Relaxed structures: Fm-3m Ag(111) on P3121 BaZnO2(0001)

8 cells of Ag(111) on 2 of BaZnO2(0001), with [10-1] along [11-20]; the film is strained by +1.5% and +1.5% in the plane and −1.0% along its normal. The learned potential PET-MAD placed the film on the substrate, for up to three pairs of terminations. DFT then relaxed up to 6 Å on each side of the interface, with the rest of the substrate held and the rest of the film rigid, and the same atoms of each slab alone.

The interface (Ag40Ba18O36Zn18), relaxed in r2SCAN+rVV10:
112
Lattice="5.8628 0 0 0 10.1546 0 0 0 44.8" pbc="T T F"
O 0.477 2.327 7.244
Ba 5.31 4.642 7.171
Ba 1.732 0.103 7.403
O 0.627 8.069 7.783
O 3.474 3.701 8.238
Zn 1.759 3.035 8.499
Zn 4.928 8.237 8.706
O 3.646 9.53 9.091
O 0.676 4.419 9.394
Ba 4.808 1.912 9.542
Ba 1.965 6.718 9.615
O 1.623 1.456 9.815
O 4.551 6.75 9.924
Zn 5.265 5.138 10.704
Zn 2.476 10.129 10.665
O 1.669 8.636 11.547
O 4.51 3.641 11.64
Ba 1.891 3.332 11.792
Ba 4.895 8.448 11.926
O 3.77 0.65 12.061
O 0.812 5.743 12.091
Zn 4.647 2.105 12.941
Zn 1.716 7.182 12.941
O 0.509 2.146 13.78
O 3.44 7.223 13.78
Ba 2.027 0 14.058
Ba 4.959 5.077 14.058
O 3.44 2.932 14.336
O 0.509 8.009 14.336
Zn 1.716 2.972 15.175
Zn 4.647 8.05 15.175
O 0.819 4.445 16.014
O 3.75 9.522 16.014
Ba 4.849 1.756 16.292
Ba 1.918 6.833 16.292
O 1.604 1.513 16.57
O 4.535 6.591 16.57
Zn 2.43 0 17.409
Zn 5.362 5.077 17.409
O 4.535 3.564 18.247
O 1.604 8.641 18.247
Ba 1.918 3.322 18.526
Ba 4.849 8.399 18.526
O 3.75 0.632 18.804
O 0.819 5.71 18.804
Zn 4.647 2.105 19.642
Zn 1.716 7.182 19.642
O 0.509 2.146 20.481
O 3.44 7.223 20.481
Ba 2.027 0 20.759
Ba 4.959 5.077 20.759
O 3.44 2.932 21.038
O 0.509 8.009 21.038
Zn 1.719 2.973 21.873
Zn 4.644 8.049 21.868
O 3.717 9.471 22.745
O 0.841 4.421 22.769
Ba 4.874 1.693 22.947
Ba 1.915 6.83 22.924
O 4.528 6.546 23.222
O 1.649 1.537 23.313
Zn 2.446 0.058 24.244
Zn 5.309 5.12 24.22
O 4.598 3.475 24.885
O 1.617 8.622 24.903
Ba 1.966 3.494 25.097
Ba 4.869 8.398 25.158
O 3.931 0.684 25.401
O 0.839 5.801 25.427
Zn 1.871 7.201 26.158
Zn 4.714 2.159 26.282
O 3.607 6.741 26.776
Ag 5.014 5.567 28.127
Ag 2.002 0.58 28.214
Ag 4.959 0.543 28.327
Ag 0.491 3.012 28.291
Ag 1.992 5.548 28.336
Ag 3.443 3.061 28.41
Ag 0.57 8.189 28.412
Ag 3.475 8.269 28.422
Ag 0.511 4.784 30.577
Ag 3.485 4.8 30.63
Ag 4.934 7.293 30.637
Ag 0.539 9.88 30.648
Ag 3.453 9.89 30.634
Ag 4.923 2.246 30.697
Ag 1.977 2.252 30.657
Ag 2.005 7.298 30.67
Ag 0.529 1.399 32.962
Ag 3.461 1.399 32.962
Ag 1.995 3.938 32.962
Ag 4.926 3.938 32.962
Ag 0.529 6.477 32.962
Ag 3.461 6.477 32.962
Ag 1.995 9.015 32.962
Ag 4.926 9.015 32.962
Ag 1.996 0.557 35.284
Ag 4.927 0.557 35.284
Ag 0.53 3.095 35.284
Ag 3.461 3.095 35.284
Ag 1.996 5.634 35.284
Ag 4.927 5.634 35.284
Ag 0.53 8.173 35.284
Ag 3.461 8.173 35.284
Ag 1.995 2.246 37.613
Ag 4.926 2.246 37.613
Ag 0.529 4.785 37.613
Ag 3.46 4.785 37.613
Ag 1.995 7.323 37.613
Ag 4.926 7.323 37.613
Ag 0.529 9.862 37.613
Ag 3.46 9.862 37.613

The strained slab of Fm-3m Ag(111) alone (Ag40), relaxed in r2SCAN+rVV10:
40
Lattice="5.8628 0 0 0 10.1546 0 0 0 22.4" pbc="T T F"
Ag 1.989 0.554 6.554
Ag 4.922 0.551 6.554
Ag 0.521 3.089 6.553
Ag 3.454 3.091 6.554
Ag 1.991 5.628 6.554
Ag 4.923 5.63 6.553
Ag 0.526 8.168 6.554
Ag 3.456 8.169 6.555
Ag 1.992 2.244 8.882
Ag 4.923 2.242 8.882
Ag 0.528 4.78 8.881
Ag 3.461 4.782 8.882
Ag 1.994 7.319 8.882
Ag 4.925 7.319 8.881
Ag 0.527 9.858 8.882
Ag 3.457 9.859 8.881
Ag 0.528 1.395 11.196
Ag 3.46 1.395 11.196
Ag 1.994 3.934 11.196
Ag 4.925 3.934 11.196
Ag 0.528 6.472 11.196
Ag 3.46 6.472 11.196
Ag 1.994 9.011 11.196
Ag 4.925 9.011 11.196
Ag 1.994 0.552 13.518
Ag 4.926 0.552 13.518
Ag 0.529 3.091 13.518
Ag 3.46 3.091 13.518
Ag 1.994 5.629 13.518
Ag 4.926 5.629 13.518
Ag 0.529 8.168 13.518
Ag 3.46 8.168 13.518
Ag 1.993 2.241 15.847
Ag 4.925 2.241 15.847
Ag 0.528 4.78 15.847
Ag 3.459 4.78 15.847
Ag 1.993 7.319 15.847
Ag 4.925 7.319 15.847
Ag 0.528 9.857 15.847
Ag 3.459 9.857 15.847

The interface (Ag40Ba18O36Zn18), relaxed in r2SCAN+rVV10:
112
Lattice="5.8628 0 0 0 10.1546 0 0 0 44.8" pbc="T T F"
Ba 2.254 0.129 6.765
O 3.331 2.409 7.03
O 0.81 8.397 7.357
Zn 2.039 3.201 7.967
Zn 5.075 8.2 8.169
O 3.73 9.442 8.637
O 0.964 4.343 8.854
Ba 4.883 1.852 8.978
Ba 2.026 6.802 8.956
O 1.532 1.399 9.125
O 4.649 6.717 9.354
Zn 2.407 10.13 10.034
Zn 5.415 5.117 10.059
O 4.557 3.622 10.942
O 1.649 8.645 10.966
Ba 1.922 3.298 11.226
Ba 4.873 8.479 11.311
O 3.71 0.707 11.422
O 0.862 5.687 11.523
Zn 4.647 2.105 12.326
Zn 1.716 7.182 12.326
O 0.509 2.146 13.164
O 3.44 7.223 13.164
Ba 2.027 0 13.442
Ba 4.959 5.077 13.442
O 3.44 2.932 13.721
O 0.509 8.009 13.721
Zn 1.716 2.972 14.559
Zn 4.647 8.05 14.559
O 0.819 4.445 15.398
O 3.75 9.522 15.398
Ba 4.849 1.756 15.676
Ba 1.918 6.833 15.676
O 1.604 1.513 15.954
O 4.535 6.591 15.954
Zn 2.43 0 16.793
Zn 5.362 5.077 16.793
O 4.535 3.564 17.631
O 1.604 8.641 17.631
Ba 1.918 3.322 17.91
Ba 4.849 8.399 17.91
O 3.75 0.632 18.188
O 0.819 5.71 18.188
Zn 4.647 2.105 19.027
Zn 1.716 7.182 19.027
O 0.509 2.146 19.865
O 3.44 7.223 19.865
Ba 2.027 0 20.144
Ba 4.959 5.077 20.144
O 3.44 2.932 20.422
O 0.509 8.009 20.422
Zn 1.71 2.911 21.268
Zn 4.667 8.126 21.261
O 0.82 4.386 22.094
O 3.71 9.531 22.15
Ba 1.995 6.753 22.315
Ba 4.751 1.812 22.468
O 1.536 1.417 22.657
O 4.634 6.731 22.658
Zn 5.386 5.129 23.344
Zn 2.345 10.066 23.574
O 4.12 3.871 24.004
O 1.576 8.467 24.282
Ba 4.848 8.479 24.624
Ba 1.795 3.025 24.651
O 3.655 0.762 24.842
O 0.789 5.659 24.915
Zn 1.886 7.051 25.59
Ba 4.688 4.796 26.226
Zn 4.44 1.273 26.438
O 3.548 7.077 26.395
O 0.022 2.453 26.518
Ag 0.724 2.481 28.64
Ag 3.631 7.536 28.589
Ag 2.202 10.097 28.621
Ag 0.711 7.561 28.701
Ag 5.094 10.065 28.686
Ag 3.604 2.436 28.779
Ag 2.16 5.019 28.844
Ag 5.156 5.038 29.117
Ag 0.712 0.74 31.015
Ag 2.186 8.412 31.001
Ag 5.08 8.377 31.013
Ag 3.629 0.729 31.068
Ag 5.1 3.21 31.121
Ag 2.13 3.269 31.055
Ag 3.599 5.904 31.136
Ag 0.753 5.914 31.17
Ag 2.171 1.613 33.401
Ag 5.102 1.613 33.401
Ag 0.705 4.151 33.401
Ag 3.636 4.151 33.401
Ag 2.171 6.69 33.401
Ag 5.102 6.69 33.401
Ag 0.705 9.229 33.401
Ag 3.636 9.229 33.401
Ag 0.705 2.455 35.723
Ag 3.637 2.455 35.723
Ag 2.171 4.994 35.723
Ag 5.102 4.994 35.723
Ag 0.705 7.533 35.723
Ag 3.637 7.533 35.723
Ag 2.171 10.071 35.723
Ag 5.102 10.071 35.723
Ag 0.704 0.766 38.052
Ag 3.636 0.766 38.052
Ag 2.17 3.305 38.052
Ag 5.101 3.305 38.052
Ag 0.704 5.843 38.052
Ag 3.636 5.843 38.052
Ag 2.17 8.382 38.052
Ag 5.101 8.382 38.052

The interface (Ag40Ba18O36Zn18), relaxed in r2SCAN+rVV10:
112
Lattice="5.8628 0 0 0 10.1546 0 0 0 44.8" pbc="T T F"
O 5.829 4.322 7.081
O 3.321 9.894 7.175
Zn 1.423 3.203 7.251
Zn 3.98 8.304 7.308
O 2.862 4.275 7.72
Ba 4.511 1.972 7.788
Ba 1.396 6.399 7.856
O 4.568 6.869 8.129
O 1.214 1.614 8.258
Zn 4.553 4.903 8.426
Zn 2.217 0.091 8.847
O 1.621 8.682 9.757
O 4.619 3.694 9.956
O 3.691 0.719 10.218
Ba 1.882 3.459 10.243
O 0.877 5.792 10.305
Ba 4.9 8.518 10.276
Zn 4.649 2.127 11.147
Zn 1.766 7.203 11.136
O 0.509 2.146 12.039
O 3.44 7.223 12.039
Ba 2.027 0 12.317
Ba 4.959 5.077 12.317
O 3.44 2.932 12.595
O 0.509 8.009 12.595
Zn 1.716 2.972 13.434
Zn 4.647 8.05 13.434
O 0.819 4.445 14.272
O 3.75 9.522 14.272
Ba 4.849 1.756 14.551
Ba 1.918 6.833 14.551
O 1.604 1.513 14.829
O 4.535 6.591 14.829
Zn 2.43 0 15.668
Zn 5.362 5.077 15.668
O 4.535 3.564 16.506
O 1.604 8.641 16.506
Ba 1.918 3.322 16.785
Ba 4.849 8.399 16.785
O 3.75 0.632 17.063
O 0.819 5.71 17.063
Zn 4.647 2.105 17.901
Zn 1.716 7.182 17.901
O 0.509 2.146 18.74
O 3.44 7.223 18.74
Ba 2.027 0 19.018
Ba 4.959 5.077 19.018
O 3.44 2.932 19.297
O 0.509 8.009 19.297
Zn 1.716 2.972 20.135
Zn 4.647 8.05 20.135
O 0.808 4.406 21.001
O 3.753 9.496 21.033
Ba 4.887 1.714 21.187
Ba 1.882 6.845 21.314
O 4.482 6.51 21.397
O 1.672 1.549 21.582
Zn 5.219 5.016 22.317
Zn 2.462 0.012 22.401
O 4.584 3.421 23.218
O 1.597 8.716 23.322
Ba 1.99 3.558 23.44
O 0.603 5.827 23.597
Ba 4.766 8.166 23.552
O 3.702 0.602 23.965
Zn 4.899 1.908 24.471
O 3.378 6.218 24.515
Zn 1.732 7.052 24.669
O 0.548 2.346 25.419
Ba 1.664 0.011 25.529
Ba 5.173 5.093 25.602
O 0.473 7.759 25.935
Ag 0.521 2.505 28.181
Ag 0.519 7.606 28.162
Ag 4.899 0 28.42
Ag 3.454 2.505 28.382
Ag 1.986 5.035 28.431
Ag 3.442 7.575 28.408
Ag 4.884 5.027 28.648
Ag 2.023 10.15 28.614
Ag 0.501 0.83 30.744
Ag 1.959 3.325 30.694
Ag 0.539 5.928 30.736
Ag 1.961 8.39 30.73
Ag 4.948 8.406 30.674
Ag 3.475 0.813 30.795
Ag 4.931 3.295 30.756
Ag 3.422 5.899 30.789
Ag 1.984 1.653 33.059
Ag 4.915 1.653 33.059
Ag 0.518 4.192 33.059
Ag 3.449 4.192 33.059
Ag 1.984 6.73 33.059
Ag 4.915 6.73 33.059
Ag 0.518 9.269 33.059
Ag 3.449 9.269 33.059
Ag 0.518 2.496 35.381
Ag 3.45 2.496 35.381
Ag 1.984 5.034 35.381
Ag 4.915 5.034 35.381
Ag 0.518 7.573 35.381
Ag 3.45 7.573 35.381
Ag 1.984 10.112 35.381
Ag 4.915 10.112 35.381
Ag 0.517 0.806 37.71
Ag 3.449 0.806 37.71
Ag 1.983 3.345 37.71
Ag 4.914 3.345 37.71
Ag 0.517 5.884 37.71
Ag 3.449 5.884 37.71
Ag 1.983 8.422 37.71
Ag 4.914 8.422 37.71
